Relaxed crystal structures

Bi25GaO39 (P1), relaxed in r2SCAN:
{"group": "P1", "cell": {"a": 8.879, "b": 8.917, "c": 14.404, "alpha": 90.49, "beta": 90.35, "gamma": 109.78}, "sites": [["Bi", "1a", 0, 0, 0], ["Bi", "1a", -0.0093, 0.3274, 0.5182], ["Bi", "1a", 0.0312, 0.6745, 0.6737], ["Bi", "1a", 0.094, 0.6238, 0.9245], ["Bi", "1a", 0.1637, 0.8296, 0.1884], ["Bi", "1a", 0.2048, 0.1954, 0.3286], ["Bi", "1a", 0.2458, 0.0747, 0.5759], ["Bi", "1a", 0.2575, 0.734, 0.435], ["Bi", "1a", 0.2844, 0.4213, 0.7579], ["Bi", "1a", 0.3459, 0.0473, 0.8391], ["Bi", "1a", 0.3502, 0.3806, 0.0089], ["Bi", "1a", 0.4443, 0.594, 0.237], ["Bi", "1a", 0.4908, 0.8289, 0.6709], ["Bi", "1a", 0.4948, 0.4823, 0.5016], ["Bi", "1a", 0.5032, 0.8379, 0.0175], ["Bi", "1a", 0.5411, 0.1866, 0.167], ["Bi", "1a", 0.593, 0.1214, 0.4161], ["Bi", "1a", 0.6543, 0.3284, 0.6891], ["Bi", "1a", 0.7102, 0.6765, 0.8521], ["Bi", "1a", 0.7547, 0.257, 0.9379], ["Bi", "1a", 0.7982, 0.9295, 0.247], ["Bi", "1a", 0.8206, 0.867, 0.5095], ["Bi", "1a", 0.8438, 0.5477, 0.3373], ["Bi", "1a", 0.9154, 0.0828, 0.7451], ["Bi", "1a", 0.9961, 0.3606, 0.1574], ["Ga", "1a", 0.7668, 0.6047, 0.0902], ["O", "1a", 0.0086, 0.1058, 0.2107], ["O", "1a", 0.0166, 0.6088, 0.4567], ["O", "1a", 0.09, 0.3192, 0.0326], ["O", "1a", 0.1558, 1.0021, 0.7067], ["O", "1a", 0.1846, 0.6669, 0.7815], ["O", "1a", 0.1971, 0.1494, 0.9042], ["O", "1a", 0.211, 0.6635, 0.2725], ["O", "1a", 0.2583, 0.7239, 0.5929], ["O", "1a", 0.2652, 0.8326, 0.9738], ["O", "1a", 0.274, 0.3154, 0.5927], ["O", "1a", 0.2945, 0.357, 0.2209], ["O", "1a", 0.3094, 0.035, 0.2794], ["O", "1a", 0.3195, 0.5284, 0.4202], ["O", "1a", 0.3334, 0.5278, 0.9015], ["O", "1a", 0.3853, 0.6059, 0.0924], ["O", "1a", 0.4484, 0.2858, 0.4044], ["O", "1a", 0.4572, 0.2952, 0.7886], ["O", "1a", 0.4773, 0.9274, 0.148], ["O", "1a", 0.4813, 0.0995, 0.604], ["O", "1a", 0.4893, 0.5909, 0.7082], ["O", "1a", 0.52, 0.1123, 0.9623], ["O", "1a", 0.5749, 0.8025, 0.537], ["O", "1a", 0.652, 0.5077, 0.1947], ["O", "1a", 0.6656, 0.5053, 0.9823], ["O", "1a", 0.6897, 0.6434, 0.404], ["O", "1a", 0.688, 0.1842, 0.2799], ["O", "1a", 0.7022, 0.1613, 0.7723], ["O", "1a", 0.7578, 0.3299, 0.4711], ["O", "1a", 0.7689, 0.2241, 0.0926], ["O", "1a", 0.7829, 0.819, 0.0941], ["O", "1a", 0.7695, 0.8501, 0.7222], ["O", "1a", 0.8127, 0.5292, 0.7844], ["O", "1a", 0.8247, 0.0418, 0.919], ["O", "1a", 0.8202, 0.0214, 0.4028], ["O", "1a", 0.8837, 0.0989, 0.5922], ["O", "1a", 0.9582, 0.7959, 0.2854], ["O", "1a", 0.9575, 0.7942, 0.9038], ["O", "1a", 0.9662, 0.4203, 0.6475], ["O", "1a", 0.972, 0.5912, 0.0987]]}

Ga2Al4O9 (P-3c1), relaxed in PBEsol:
{"group": "P-3c1", "cell": {"a": 4.849, "c": 13.168}, "sites": [["Ga", "4c", 0, 0, 0.1447], ["Al", "4d", "1/3", "2/3", 0.0183], ["Al", "4d", "1/3", "2/3", 0.314], ["O", "6f", 0.3155, 0, 0.25], ["O", "12g", 0.0281, 0.372, 0.9179]]}

Ga2Al4O9 (C2/m), relaxed in PBEsol:
{"group": "C2/m", "cell": {"a": 11.955, "b": 8.842, "c": 5.698, "beta": 104.16}, "sites": [["Al", "4i", 0.0915, 0, 0.7975], ["Ga", "8j", 0.0913, 0.3323, 0.7966], ["Al", "4i", 0.339, 0, 0.6813], ["Al", "8j", 0.3414, 0.3348, 0.6824], ["O", "4i", 0.1626, 0, 0.1095], ["O", "8j", 0.1654, 0.3324, 0.1177], ["O", "4i", 0.1725, 0, 0.5666], ["O", "8j", 0.1754, 0.3342, 0.56], ["O", "4i", 0.5015, 0, 0.2592], ["O", "8j", 0.4981, 0.339, 0.2577]]}
